Relaxed structures from a DFT study of interstitial F at the coincidence interface of Al3Sc(111) with two sheets of graphene

They can include metastable forms and reference structures, such as a clean host or a free molecule. Learned potentials proposed many of the starting structures, and made any amorphous part.

A periodic cell (Al54C64FSc18), relaxed in r2SCAN+rVV10 with the first 44 atoms held:
137
Lattice="8.6554 4.9972 0 -8.6554 4.9972 0 0 0 22.6063" pbc="T T T"
C -0.731 1.244 16.466
C 2.155 1.244 16.472
C -2.894 2.493 16.453
C -0.009 2.493 16.47
C 1.433 2.492 16.475
C 4.319 2.493 16.47
C -5.058 3.741 16.466
C -2.172 3.741 16.467
C -0.73 3.742 16.472
C 2.155 3.742 16.477
C 3.598 3.743 16.466
C 6.482 3.743 16.467
C -7.221 4.992 16.475
C -4.337 4.991 16.477
C -2.893 4.991 16.479
C -0.01 4.992 16.477
C 1.433 4.992 16.479
C 4.319 4.992 16.453
C 5.761 4.992 16.453
C 8.646 4.992 16.477
C -5.058 6.242 16.475
C -2.172 6.242 16.477
C -0.73 6.241 16.475
C 2.155 6.242 16.467
C 3.598 6.241 16.453
C 6.482 6.241 16.453
C -2.894 7.49 16.472
C -0.008 7.489 16.477
C 1.434 7.49 16.472
C 4.319 7.49 16.453
C -0.73 8.739 16.479
C 2.155 8.739 16.47
Al -2.2 2.061 20.087
Al 0.738 2.064 20.078
Al -6.503 4.604 20.078
Al -0.728 4.604 20.079
Al 5.04 4.607 20.087
Al -5.081 7.057 20.078
Al -2.149 7.057 20.079
Al 0.686 7.061 20.079
Al 3.625 7.058 20.087
Sc -3.615 4.575 20.22
Sc 2.155 4.575 20.22
Sc 7.925 4.575 20.22
Al -0.739 1.252 2.298
Sc 2.145 1.257 2.294
Al -5.068 3.753 2.296
Al -2.186 3.754 2.295
Al 0.703 3.752 2.297
Al 3.586 3.754 2.29
Al 6.473 3.754 2.3
Al -3.624 6.249 2.295
Sc -0.741 6.25 2.292
Al 2.145 6.249 2.286
Sc 5.032 6.251 2.289
Al 0.698 8.754 2.289
Al -2.182 2.092 4.645
Al -6.51 4.595 4.645
Sc 2.143 4.585 4.65
Al 0.703 7.091 4.63
Al 3.592 7.082 4.637
Al 0.705 2.088 4.663
Al 3.592 2.094 4.652
Sc -3.631 4.589 4.662
Al -0.743 4.585 4.652
Al 5.027 4.588 4.65
Sc 7.92 4.592 4.666
Al -2.186 7.085 4.652
Sc 2.153 7.919 6.937
Sc -0.747 2.924 7.001
Al 2.147 2.938 7.048
Sc 5.032 2.929 6.996
Al -3.634 2.952 7.035
Al -2.226 5.409 7.049
Al 0.7 5.44 6.987
Al 3.534 5.399 7.043
Al 6.448 5.417 6.997
Al -0.738 7.937 7.024
Al 0.663 0.4 7.089
Al -5.067 5.416 7.06
Al 0.786 3.96 9.314
Sc -0.764 6.259 9.321
Sc 4.997 6.26 9.314
Al -0.883 1.195 9.428
Sc 2.096 1.265 9.416
Al 0.693 8.655 9.388
Al -5.061 3.776 9.478
Al -2.224 3.759 9.461
Al 3.563 3.771 9.483
Al 6.498 3.784 9.494
Al -3.636 6.234 9.512
Al 2.151 6.282 9.502
F 0.41 1.576 10.621
C -4.192 2.561 13.139
C -3.47 3.81 13.146
C 5.186 3.809 13.144
C 4.464 5.059 13.137
C 5.186 6.308 13.132
C -2.025 1.312 13.154
C 0.858 1.311 13.217
C -1.304 2.56 13.173
C 0.137 2.561 13.205
C 3.022 2.561 13.164
C -6.355 3.809 13.164
C -2.027 3.81 13.156
C 0.858 3.809 13.179
C 2.3 3.81 13.166
C -8.518 5.06 13.194
C -5.633 5.058 13.163
C -4.191 5.059 13.152
C -1.306 5.059 13.16
C 0.137 5.059 13.166
C 3.021 5.059 13.15
C 7.351 5.059 13.168
C -6.356 6.308 13.183
C -3.47 6.308 13.152
C -2.027 6.309 13.155
C 0.858 6.308 13.162
C 2.3 6.308 13.154
C -4.191 7.558 13.151
C -1.305 7.558 13.159
C 0.137 7.558 13.165
C 3.021 7.557 13.15
C -2.027 8.807 13.154
C 0.858 8.807 13.174
Al 0.731 0.433 22.511
Al -3.62 2.889 22.515
Al 2.15 2.887 22.513
Al -5.083 5.427 22.514
Al -2.153 5.429 22.511
Al 0.686 5.427 22.511
Al 3.616 5.429 22.51
Al 6.46 5.427 22.514
Al -0.735 7.885 22.513
Sc -0.734 2.916 22.575
Sc 5.036 2.916 22.57
Sc 2.15 7.914 22.567

A slab (Al54C64FSc18), relaxed in r2SCAN+rVV10 with the first 44 atoms held:
137
Lattice="8.6554 4.9972 0 -8.6554 4.9972 0 0 0 32.02" pbc="T T F"
C -2.894 2.493 9.842
C 4.319 4.992 9.841
C 5.761 4.992 9.842
C 3.598 6.241 9.842
C 6.482 6.241 9.841
C 4.319 7.49 9.841
C -0.731 1.244 9.855
C 2.155 1.244 9.86
C -0.009 2.493 9.859
C 1.433 2.492 9.864
C 4.319 2.493 9.859
C -5.058 3.741 9.855
C -2.172 3.741 9.856
C -0.73 3.742 9.86
C 2.155 3.742 9.866
C 3.598 3.743 9.855
C 6.482 3.743 9.856
C -7.221 4.992 9.864
C -4.337 4.991 9.866
C -2.893 4.991 9.867
C -0.01 4.992 9.865
C 1.433 4.992 9.867
C 8.646 4.992 9.866
C -5.058 6.242 9.864
C -2.172 6.242 9.865
C -0.73 6.241 9.863
C 2.155 6.242 9.856
C -2.894 7.49 9.86
C -0.008 7.489 9.865
C 1.434 7.49 9.86
C -0.73 8.739 9.867
C 2.155 8.739 9.859
Al -2.2 2.061 13.476
Al 0.738 2.064 13.467
Al -6.503 4.604 13.467
Al -0.728 4.604 13.467
Al 5.04 4.607 13.476
Al -5.081 7.057 13.467
Al -2.149 7.057 13.467
Al 0.686 7.061 13.467
Al 3.625 7.058 13.476
Sc -3.615 4.575 13.609
Sc 2.155 4.575 13.609
Sc 7.925 4.575 13.609
C 0.115 0.105 6.483
C -2.049 1.354 6.481
C 0.835 1.353 6.482
C 2.278 1.354 6.483
C -4.213 2.603 6.481
C -1.329 2.603 6.481
C 0.115 2.603 6.482
C 2.999 2.603 6.482
C 4.442 2.603 6.482
C -6.377 3.852 6.482
C -3.493 3.852 6.482
C -2.049 3.852 6.482
C 0.835 3.852 6.483
C 2.278 3.852 6.482
C 5.163 3.852 6.481
C 6.606 3.852 6.482
C -5.656 5.101 6.482
C -4.213 5.102 6.483
C -1.329 5.101 6.482
C 0.115 5.102 6.483
C 2.999 5.101 6.481
C 4.442 5.102 6.481
C 7.327 5.101 6.482
C -3.493 6.351 6.483
C -2.049 6.351 6.483
C 0.835 6.351 6.482
C 2.278 6.351 6.482
C 5.163 6.351 6.48
C -1.329 7.6 6.482
C 0.115 7.6 6.483
C 2.999 7.6 6.481
C 0.835 8.849 6.482
Al 0.732 0.431 15.908
Al -3.617 2.887 15.91
Al 2.151 2.885 15.91
Al -5.081 5.425 15.911
Al -2.154 5.426 15.909
Al 0.69 5.425 15.909
Al 3.617 5.426 15.909
Al 6.46 5.427 15.909
Al -0.732 7.882 15.907
Sc -0.732 2.916 15.976
Sc 5.037 2.915 15.967
Sc 2.153 7.912 15.97
Al -0.734 1.256 18.309
Sc 2.147 1.252 18.306
Al -5.061 3.752 18.308
Al -2.179 3.754 18.309
Al 0.71 3.753 18.312
Al 3.587 3.754 18.302
Al 6.481 3.753 18.297
Al -3.62 6.25 18.305
Sc -0.733 6.249 18.298
Al 2.15 6.251 18.311
Sc 5.037 6.253 18.302
Al 0.706 8.749 18.302
Al 5.035 4.585 20.645
Al -2.174 2.092 20.672
Al 0.711 2.086 20.685
Al 3.587 2.083 20.664
Al -6.506 4.58 20.674
Sc -3.624 4.592 20.683
Al -0.736 4.581 20.668
Sc 2.152 4.579 20.689
Sc 7.924 4.588 20.665
Al -2.17 7.083 20.651
Al 0.707 7.085 20.668
Al 3.593 7.091 20.667
Sc -0.728 2.928 23.042
Sc 5.048 2.918 22.955
Al 0.708 5.438 23.03
Al 3.589 5.414 23.039
Al 6.475 5.414 23.01
Sc 2.151 7.911 23.019
Al 0.708 0.414 23.076
Al -3.626 2.972 23.065
Al 2.156 2.971 23.128
Al -5.058 5.426 23.099
Al -2.2 5.414 23.06
Al -0.736 7.979 23.061
Al -0.859 1.097 25.336
Sc -0.748 6.285 25.329
Sc 5.022 6.284 25.328
Al 3.689 3.824 25.403
Sc 2.109 1.322 25.483
Al 6.468 3.748 25.522
Al -5.053 3.784 25.545
Al -2.2 3.8 25.497
Al 0.683 3.894 25.545
Al 2.138 6.225 25.516
Al -3.632 6.257 25.512
Al 0.689 8.772 25.525
F 1.113 2.649 26.791

A slab (Al54C64FSc18), relaxed in r2SCAN+rVV10 with the first 44 atoms held:
137
Lattice="8.6554 4.9972 0 -8.6554 4.9972 0 0 0 32.02" pbc="T T F"
C -2.894 2.493 9.842
C 4.319 4.992 9.841
C 5.761 4.992 9.842
C 3.598 6.241 9.842
C 6.482 6.241 9.841
C 4.319 7.49 9.841
C -0.731 1.244 9.855
C 2.155 1.244 9.86
C -0.009 2.493 9.859
C 1.433 2.492 9.864
C 4.319 2.493 9.859
C -5.058 3.741 9.855
C -2.172 3.741 9.856
C -0.73 3.742 9.86
C 2.155 3.742 9.866
C 3.598 3.743 9.855
C 6.482 3.743 9.856
C -7.221 4.992 9.864
C -4.337 4.991 9.866
C -2.893 4.991 9.867
C -0.01 4.992 9.865
C 1.433 4.992 9.867
C 8.646 4.992 9.866
C -5.058 6.242 9.864
C -2.172 6.242 9.865
C -0.73 6.241 9.863
C 2.155 6.242 9.856
C -2.894 7.49 9.86
C -0.008 7.489 9.865
C 1.434 7.49 9.86
C -0.73 8.739 9.867
C 2.155 8.739 9.859
Al -2.2 2.061 13.476
Al 0.738 2.064 13.467
Al -6.503 4.604 13.467
Al -0.728 4.604 13.467
Al 5.04 4.607 13.476
Al -5.081 7.057 13.467
Al -2.149 7.057 13.467
Al 0.686 7.061 13.467
Al 3.625 7.058 13.476
Sc -3.615 4.575 13.609
Sc 2.155 4.575 13.609
Sc 7.925 4.575 13.609
C -1.995 1.27 6.476
C 0.889 1.269 6.477
C -4.159 2.519 6.476
C -1.274 2.519 6.476
C 0.169 2.519 6.477
C 3.053 2.519 6.477
C -6.323 3.768 6.477
C -3.438 3.768 6.476
C -1.995 3.768 6.477
C 0.89 3.768 6.477
C 2.333 3.768 6.477
C 5.217 3.768 6.476
C -8.486 5.018 6.478
C -5.602 5.017 6.477
C -4.159 5.018 6.478
C -1.274 5.017 6.477
C 0.169 5.018 6.477
C 3.053 5.017 6.476
C 4.497 5.018 6.476
C 7.381 5.017 6.477
C -6.323 6.267 6.478
C -3.438 6.266 6.477
C -1.995 6.267 6.478
C 0.889 6.266 6.477
C 2.333 6.267 6.476
C 5.217 6.266 6.475
C -4.159 7.516 6.477
C -1.274 7.516 6.477
C 0.169 7.516 6.477
C 3.053 7.516 6.476
C -1.995 8.765 6.477
C 0.889 8.765 6.477
Al 0.732 0.429 15.91
Al -3.619 2.886 15.908
Al 2.153 2.885 15.909
Al -5.082 5.426 15.908
Al -2.153 5.428 15.907
Al 0.689 5.426 15.909
Al 3.616 5.426 15.91
Al 6.461 5.425 15.91
Al -0.733 7.883 15.909
Sc -0.731 2.915 15.968
Sc 5.037 2.915 15.976
Sc 2.152 7.912 15.971
Al -0.735 1.253 18.307
Sc 2.154 1.252 18.306
Al -5.064 3.751 18.304
Al -2.182 3.754 18.297
Al 0.711 3.753 18.304
Al 3.589 3.753 18.312
Al 6.477 3.754 18.311
Sc 5.034 6.249 18.299
Al -3.621 6.253 18.309
Sc -0.736 6.253 18.301
Al 2.15 6.251 18.311
Al 0.702 8.75 18.308
Al -0.738 4.584 20.646
Al -2.187 2.087 20.651
Al 0.713 2.082 20.666
Al 3.588 2.088 20.685
Al -6.509 4.582 20.676
Sc -3.628 4.588 20.665
Sc 2.144 4.578 20.689
Al 5.031 4.582 20.668
Sc 7.92 4.593 20.683
Al -2.184 7.089 20.673
Al 0.705 7.092 20.666
Al 3.591 7.084 20.669
Sc -0.755 2.918 22.956
Sc 5.021 2.929 23.044
Al -2.184 5.414 23.011
Al 0.703 5.417 23.04
Al 3.583 5.436 23.03
Sc 2.142 7.91 23.019
Al 0.695 0.428 23.1
Al -3.625 2.981 23.059
Al 2.137 2.972 23.13
Al -5.071 5.413 23.077
Al 6.493 5.416 23.06
Al -0.736 7.97 23.064
Al -3.509 6.096 25.336
Sc -0.735 6.285 25.328
Sc 5.036 6.284 25.327
Al 0.6 3.822 25.407
Al -0.733 1.259 25.514
Sc 2.179 1.325 25.484
Al -2.181 3.75 25.519
Al -5.055 3.773 25.524
Al 6.488 3.801 25.5
Al 3.606 3.895 25.546
Al 2.151 6.225 25.512
Al 0.686 8.784 25.544
F 3.181 2.647 26.794

A slab (Al54C64FSc18), relaxed in r2SCAN+rVV10 with the first 44 atoms held:
137
Lattice="8.6554 4.9972 0 -8.6554 4.9972 0 0 0 32.02" pbc="T T F"
C -2.894 2.493 9.842
C 4.319 4.992 9.841
C 5.761 4.992 9.842
C 3.598 6.241 9.842
C 6.482 6.241 9.841
C 4.319 7.49 9.841
C -0.731 1.244 9.855
C 2.155 1.244 9.86
C -0.009 2.493 9.859
C 1.433 2.492 9.864
C 4.319 2.493 9.859
C -5.058 3.741 9.855
C -2.172 3.741 9.856
C -0.73 3.742 9.86
C 2.155 3.742 9.866
C 3.598 3.743 9.855
C 6.482 3.743 9.856
C -7.221 4.992 9.864
C -4.337 4.991 9.866
C -2.893 4.991 9.867
C -0.01 4.992 9.865
C 1.433 4.992 9.867
C 8.646 4.992 9.866
C -5.058 6.242 9.864
C -2.172 6.242 9.865
C -0.73 6.241 9.863
C 2.155 6.242 9.856
C -2.894 7.49 9.86
C -0.008 7.489 9.865
C 1.434 7.49 9.86
C -0.73 8.739 9.867
C 2.155 8.739 9.859
Al -2.2 2.061 13.476
Al 0.738 2.064 13.467
Al -6.503 4.604 13.467
Al -0.728 4.604 13.467
Al 5.04 4.607 13.476
Al -5.081 7.057 13.467
Al -2.149 7.057 13.467
Al 0.686 7.061 13.467
Al 3.625 7.058 13.476
Sc -3.615 4.575 13.609
Sc 2.155 4.575 13.609
Sc 7.925 4.575 13.609
C 0.026 0.024 6.48
C -2.138 1.274 6.478
C 0.746 1.273 6.48
C 2.189 1.274 6.48
C -4.302 2.523 6.478
C -1.418 2.522 6.479
C 0.026 2.523 6.48
C 2.91 2.522 6.48
C 4.353 2.523 6.48
C -6.466 3.772 6.48
C -3.581 3.772 6.479
C -2.138 3.772 6.479
C 0.746 3.772 6.48
C 2.19 3.772 6.48
C 5.074 3.772 6.479
C 6.517 3.772 6.479
C -5.745 5.021 6.48
C -4.302 5.021 6.48
C -1.418 5.021 6.48
C 0.026 5.021 6.48
C 2.91 5.021 6.479
C 4.353 5.021 6.478
C 7.238 5.021 6.479
C -3.581 6.27 6.48
C -2.138 6.271 6.48
C 0.746 6.27 6.48
C 2.19 6.271 6.479
C 5.074 6.27 6.478
C -1.418 7.52 6.48
C 0.026 7.52 6.48
C 2.91 7.52 6.479
C 0.746 8.769 6.48
Al 0.734 0.431 15.905
Al -3.616 2.888 15.911
Al 2.153 2.889 15.91
Al -5.078 5.426 15.91
Al -2.151 5.429 15.908
Al 0.691 5.426 15.911
Al 3.619 5.428 15.908
Al 6.46 5.425 15.909
Al -0.732 7.884 15.91
Sc -0.732 2.917 15.968
Sc 5.039 2.915 15.976
Sc 2.153 7.913 15.97
Al -0.734 1.25 18.296
Sc 2.153 1.253 18.299
Al -5.062 3.753 18.312
Al -2.182 3.755 18.302
Al 0.708 3.752 18.307
Al 3.59 3.751 18.309
Al 6.477 3.75 18.311
Al -3.618 6.248 18.311
Al 2.152 6.248 18.306
Sc 5.035 6.247 18.302
Sc -0.735 6.253 18.306
Al 0.707 8.75 18.302
Al -2.174 2.091 20.644
Al 0.715 2.084 20.652
Al 3.598 2.092 20.666
Al -6.504 4.588 20.669
Sc -3.611 4.591 20.689
Al -0.732 4.595 20.666
Sc 2.144 4.588 20.683
Al 5.034 4.581 20.673
Sc 7.923 4.584 20.666
Al -2.173 7.085 20.686
Al 0.713 7.089 20.674
Al 3.59 7.083 20.667
Al -3.614 2.933 23.038
Sc -0.723 2.916 22.957
Sc 5.035 2.916 23.043
Al -5.076 5.414 23.03
Al 6.483 5.43 23.009
Sc 2.159 7.926 23.019
Al 0.659 0.399 23.063
Al 2.146 2.95 23.059
Al -2.212 5.394 23.13
Al 0.706 5.416 23.098
Al 3.549 5.404 23.069
Al -0.726 7.929 23.074
Sc 2.123 1.263 25.329
Al 6.562 3.954 25.339
Sc 5.01 6.261 25.327
Al -2.183 3.647 25.404
Al -0.728 1.282 25.527
Al -5.036 3.79 25.515
Al 0.708 3.775 25.513
Al 3.549 3.76 25.501
Al -3.748 6.214 25.547
Al 2.136 6.242 25.544
Sc -0.807 6.268 25.483
Al 0.688 8.767 25.524
F -2.452 6.458 26.794

A slab (Al54C64FSc18), relaxed in r2SCAN+rVV10 with the first 44 atoms held:
137
Lattice="8.6554 4.9972 0 -8.6554 4.9972 0 0 0 32.02" pbc="T T F"
C -2.894 2.493 9.842
C 4.319 4.992 9.841
C 5.761 4.992 9.842
C 3.598 6.241 9.842
C 6.482 6.241 9.841
C 4.319 7.49 9.841
C -0.731 1.244 9.855
C 2.155 1.244 9.86
C -0.009 2.493 9.859
C 1.433 2.492 9.864
C 4.319 2.493 9.859
C -5.058 3.741 9.855
C -2.172 3.741 9.856
C -0.73 3.742 9.86
C 2.155 3.742 9.866
C 3.598 3.743 9.855
C 6.482 3.743 9.856
C -7.221 4.992 9.864
C -4.337 4.991 9.866
C -2.893 4.991 9.867
C -0.01 4.992 9.865
C 1.433 4.992 9.867
C 8.646 4.992 9.866
C -5.058 6.242 9.864
C -2.172 6.242 9.865
C -0.73 6.241 9.863
C 2.155 6.242 9.856
C -2.894 7.49 9.86
C -0.008 7.489 9.865
C 1.434 7.49 9.86
C -0.73 8.739 9.867
C 2.155 8.739 9.859
Al -2.2 2.061 13.476
Al 0.738 2.064 13.467
Al -6.503 4.604 13.467
Al -0.728 4.604 13.467
Al 5.04 4.607 13.476
Al -5.081 7.057 13.467
Al -2.149 7.057 13.467
Al 0.686 7.061 13.467
Al 3.625 7.058 13.476
Sc -3.615 4.575 13.609
Sc 2.155 4.575 13.609
Sc 7.925 4.575 13.609
F -2.22 3.733 4.615
C -2.223 3.73 6.126
C -1.486 2.456 6.436
C -3.694 3.73 6.438
C -1.486 5.005 6.437
C 0.663 1.229 6.512
C 2.106 1.232 6.511
C -0.063 2.474 6.48
C 2.825 2.478 6.497
C 4.272 2.475 6.49
C 0.666 3.73 6.475
C 2.098 3.73 6.491
C 4.994 3.73 6.495
C 6.432 3.73 6.51
C -5.831 4.979 6.512
C -4.39 4.973 6.481
C -0.062 4.986 6.48
C 2.825 4.982 6.496
C 4.272 4.985 6.488
C 7.156 4.978 6.511
C 8.598 4.978 6.514
C -3.666 6.231 6.475
C -2.215 6.229 6.48
C 0.663 6.232 6.512
C 2.106 6.228 6.51
C 4.989 6.226 6.472
C 6.44 6.229 6.478
C -1.499 7.48 6.511
C -0.058 7.479 6.514
C 2.824 7.479 6.511
C 4.266 7.485 6.478
C 0.663 8.728 6.516
C 2.104 8.727 6.514
Al 0.732 0.431 15.909
Al -3.618 2.888 15.911
Al 2.152 2.887 15.91
Al -5.082 5.427 15.909
Al -2.153 5.428 15.909
Al 0.689 5.427 15.909
Al 3.617 5.428 15.91
Al 6.46 5.427 15.91
Al -0.733 7.884 15.91
Sc -0.732 2.916 15.972
Sc 5.038 2.915 15.972
Sc 2.152 7.913 15.972
Al -0.735 1.254 18.307
Sc 2.151 1.254 18.301
Al -5.062 3.753 18.309
Al -2.18 3.754 18.308
Al 0.709 3.753 18.308
Al 3.59 3.754 18.308
Al 6.479 3.753 18.309
Al -3.62 6.251 18.307
Sc -0.735 6.251 18.301
Al 2.15 6.251 18.307
Sc 5.036 6.251 18.302
Al 0.705 8.751 18.307
Al -2.179 2.09 20.669
Al 0.709 2.09 20.67
Al 3.591 2.09 20.669
Al -6.507 4.589 20.67
Sc -3.622 4.59 20.677
Al -0.737 4.589 20.67
Sc 2.148 4.59 20.677
Al 5.034 4.589 20.67
Sc 7.919 4.59 20.677
Al -2.177 7.087 20.67
Al 0.706 7.088 20.669
Al 3.594 7.087 20.67
Sc -0.738 2.928 23.008
Sc 5.032 2.927 23.008
Sc 2.147 7.925 23.008
Al 0.681 0.415 23.068
Al -3.624 2.957 23.067
Al 2.147 2.957 23.067
Al -5.045 5.413 23.068
Al -2.204 5.412 23.068
Al 0.726 5.413 23.068
Al 3.566 5.412 23.068
Al 6.496 5.413 23.068
Al -0.738 7.955 23.067
Sc 2.144 1.268 25.352
Sc -0.741 6.266 25.352
Sc 5.029 6.266 25.352
Al -0.74 1.243 25.52
Al -5.045 3.779 25.52
Al -2.206 3.779 25.52
Al 0.725 3.779 25.52
Al 3.564 3.779 25.52
Al 6.495 3.779 25.52
Al -3.626 6.24 25.52
Al 2.145 6.24 25.52
Al 0.679 8.776 25.52

A slab (Al54C64FSc18), relaxed in r2SCAN+rVV10 with the first 44 atoms held:
137
Lattice="8.6554 4.9972 0 -8.6554 4.9972 0 0 0 32.02" pbc="T T F"
C -2.894 2.493 9.842
C 4.319 4.992 9.841
C 5.761 4.992 9.842
C 3.598 6.241 9.842
C 6.482 6.241 9.841
C 4.319 7.49 9.841
C -0.731 1.244 9.855
C 2.155 1.244 9.86
C -0.009 2.493 9.859
C 1.433 2.492 9.864
C 4.319 2.493 9.859
C -5.058 3.741 9.855
C -2.172 3.741 9.856
C -0.73 3.742 9.86
C 2.155 3.742 9.866
C 3.598 3.743 9.855
C 6.482 3.743 9.856
C -7.221 4.992 9.864
C -4.337 4.991 9.866
C -2.893 4.991 9.867
C -0.01 4.992 9.865
C 1.433 4.992 9.867
C 8.646 4.992 9.866
C -5.058 6.242 9.864
C -2.172 6.242 9.865
C -0.73 6.241 9.863
C 2.155 6.242 9.856
C -2.894 7.49 9.86
C -0.008 7.489 9.865
C 1.434 7.49 9.86
C -0.73 8.739 9.867
C 2.155 8.739 9.859
Al -2.2 2.061 13.476
Al 0.738 2.064 13.467
Al -6.503 4.604 13.467
Al -0.728 4.604 13.467
Al 5.04 4.607 13.476
Al -5.081 7.057 13.467
Al -2.149 7.057 13.467
Al 0.686 7.061 13.467
Al 3.625 7.058 13.476
Sc -3.615 4.575 13.609
Sc 2.155 4.575 13.609
Sc 7.925 4.575 13.609
C -0.819 1.263 6.479
C 0.624 1.263 6.479
C -2.983 2.512 6.478
C -1.54 2.513 6.478
C 1.344 2.512 6.48
C 2.788 2.513 6.479
C -5.147 3.762 6.479
C -3.704 3.762 6.479
C -0.82 3.762 6.48
C 0.624 3.762 6.48
C 3.508 3.762 6.479
C 4.952 3.762 6.479
C -7.311 5.011 6.48
C -5.868 5.011 6.479
C -2.983 5.011 6.48
C -1.54 5.011 6.48
C 1.344 5.011 6.48
C 2.788 5.011 6.479
C 5.672 5.011 6.478
C 7.115 5.011 6.479
C -5.147 6.26 6.48
C -3.704 6.261 6.48
C -0.819 6.26 6.48
C 0.624 6.261 6.48
C 3.508 6.26 6.478
C 4.951 6.261 6.477
C -2.983 7.509 6.479
C -1.54 7.51 6.48
C 1.344 7.51 6.48
C 2.788 7.51 6.479
C -0.819 8.759 6.48
C 0.624 8.759 6.48
Al 0.734 0.432 15.905
Al -3.616 2.889 15.911
Al 2.154 2.89 15.911
Al -5.078 5.428 15.91
Al -2.151 5.43 15.908
Al 0.691 5.428 15.911
Al 3.619 5.429 15.908
Al 6.46 5.427 15.909
Al -0.732 7.885 15.91
Sc -0.731 2.918 15.968
Sc 5.039 2.916 15.976
Sc 2.154 7.914 15.97
Al -0.733 1.252 18.296
Sc 2.154 1.254 18.299
Al -5.061 3.755 18.312
Al -2.181 3.757 18.302
Al 0.709 3.754 18.307
Al 3.591 3.753 18.309
Al 6.478 3.752 18.311
Al -3.618 6.25 18.31
Al 2.152 6.25 18.306
Sc 5.035 6.249 18.302
Sc -0.734 6.255 18.306
Al 0.708 8.752 18.302
Al -2.174 2.094 20.644
Al 0.715 2.087 20.652
Al 3.599 2.094 20.666
Al -6.503 4.591 20.669
Sc -3.61 4.594 20.688
Al -0.731 4.598 20.666
Sc 2.145 4.59 20.683
Al 5.035 4.584 20.673
Sc 7.923 4.586 20.666
Al -2.171 7.087 20.685
Al 0.714 7.092 20.674
Al 3.591 7.086 20.667
Al -3.613 2.937 23.038
Sc -0.722 2.919 22.957
Sc 5.036 2.919 23.042
Al -5.075 5.418 23.03
Al 6.483 5.434 23.009
Sc 2.16 7.929 23.019
Al 0.66 0.402 23.063
Al 2.147 2.953 23.059
Al -2.211 5.398 23.13
Al 0.707 5.419 23.098
Al 3.55 5.407 23.069
Al -0.725 7.932 23.075
Sc 2.124 1.266 25.329
Al 6.562 3.957 25.339
Sc 5.011 6.265 25.327
Al -2.181 3.652 25.406
Al -0.727 1.285 25.527
Al -5.035 3.793 25.516
Al 0.709 3.778 25.513
Al 3.55 3.763 25.499
Al -3.746 6.217 25.547
Al 2.137 6.245 25.544
Sc -0.805 6.271 25.483
Al 0.689 8.771 25.523
F -2.452 6.471 26.792

A slab (Al54C64Sc18), relaxed in r2SCAN+rVV10 with the first 44 atoms held:
136
Lattice="8.6554 4.9972 0 -8.6554 4.9972 0 0 0 32.02" pbc="T T F"
C -2.894 2.493 9.842
C 4.319 4.992 9.841
C 5.761 4.992 9.842
C 3.598 6.241 9.842
C 6.482 6.241 9.841
C 4.319 7.49 9.841
C -0.731 1.244 9.855
C 2.155 1.244 9.86
C -0.009 2.493 9.859
C 1.433 2.492 9.864
C 4.319 2.493 9.859
C -5.058 3.741 9.855
C -2.172 3.741 9.856
C -0.73 3.742 9.86
C 2.155 3.742 9.866
C 3.598 3.743 9.855
C 6.482 3.743 9.856
C -7.221 4.992 9.864
C -4.337 4.991 9.866
C -2.893 4.991 9.867
C -0.01 4.992 9.865
C 1.433 4.992 9.867
C 8.646 4.992 9.866
C -5.058 6.242 9.864
C -2.172 6.242 9.865
C -0.73 6.241 9.863
C 2.155 6.242 9.856
C -2.894 7.49 9.86
C -0.008 7.489 9.865
C 1.434 7.49 9.86
C -0.73 8.739 9.867
C 2.155 8.739 9.859
Al -2.2 2.061 13.476
Al 0.738 2.064 13.467
Al -6.503 4.604 13.467
Al -0.728 4.604 13.467
Al 5.04 4.607 13.476
Al -5.081 7.057 13.467
Al -2.149 7.057 13.467
Al 0.686 7.061 13.467
Al 3.625 7.058 13.476
Sc -3.615 4.575 13.609
Sc 2.155 4.575 13.609
Sc 7.925 4.575 13.609
C -2.113 1.221 6.484
C 0.772 1.221 6.485
C -4.277 2.471 6.483
C -1.392 2.47 6.484
C 0.051 2.471 6.485
C 2.935 2.47 6.485
C -6.44 3.72 6.485
C -3.556 3.72 6.484
C -2.113 3.72 6.484
C 0.772 3.72 6.485
C 2.215 3.72 6.485
C 5.099 3.72 6.484
C -8.604 4.969 6.485
C -5.72 4.969 6.485
C -4.277 4.969 6.485
C -1.392 4.969 6.485
C 0.051 4.969 6.485
C 2.935 4.969 6.484
C 4.379 4.969 6.483
C 7.263 4.969 6.484
C -6.44 6.219 6.485
C -3.556 6.218 6.485
C -2.113 6.219 6.485
C 0.772 6.218 6.485
C 2.215 6.219 6.484
C 5.099 6.218 6.483
C -4.277 7.468 6.485
C -1.392 7.468 6.485
C 0.051 7.468 6.485
C 2.936 7.468 6.484
C -2.113 8.717 6.485
C 0.772 8.717 6.485
Al 0.732 0.431 15.909
Al -3.618 2.888 15.911
Al 2.152 2.887 15.91
Al -5.082 5.427 15.909
Al -2.153 5.428 15.909
Al 0.689 5.427 15.909
Al 3.617 5.428 15.909
Al 6.46 5.427 15.91
Al -0.733 7.884 15.91
Sc -0.732 2.916 15.972
Sc 5.037 2.916 15.972
Sc 2.152 7.913 15.972
Al -0.735 1.254 18.307
Sc 2.151 1.254 18.301
Al -5.062 3.753 18.309
Al -2.18 3.754 18.308
Al 0.708 3.753 18.308
Al 3.59 3.754 18.308
Al 6.478 3.753 18.309
Al -3.62 6.251 18.307
Sc -0.735 6.251 18.301
Al 2.15 6.251 18.307
Sc 5.036 6.251 18.302
Al 0.705 8.751 18.307
Al -2.179 2.09 20.669
Al 0.709 2.09 20.67
Al 3.591 2.09 20.669
Al -6.507 4.589 20.67
Sc -3.622 4.59 20.677
Al -0.737 4.589 20.67
Sc 2.148 4.59 20.677
Al 5.034 4.589 20.67
Sc 7.919 4.59 20.677
Al -2.177 7.087 20.67
Al 0.706 7.088 20.669
Al 3.594 7.087 20.67
Sc -0.738 2.928 23.008
Sc 5.032 2.927 23.008
Sc 2.147 7.925 23.008
Al 0.681 0.415 23.068
Al -3.624 2.957 23.067
Al 2.147 2.957 23.067
Al -5.045 5.413 23.068
Al -2.204 5.412 23.068
Al 0.726 5.413 23.068
Al 3.566 5.412 23.068
Al 6.496 5.413 23.068
Al -0.738 7.954 23.067
Sc 2.144 1.268 25.352
Sc -0.741 6.265 25.351
Sc 5.029 6.266 25.352
Al -0.741 1.243 25.52
Al -5.045 3.779 25.52
Al -2.206 3.779 25.52
Al 0.725 3.779 25.52
Al 3.564 3.779 25.52
Al 6.495 3.779 25.52
Al -3.626 6.24 25.52
Al 2.145 6.24 25.52
Al 0.679 8.776 25.52
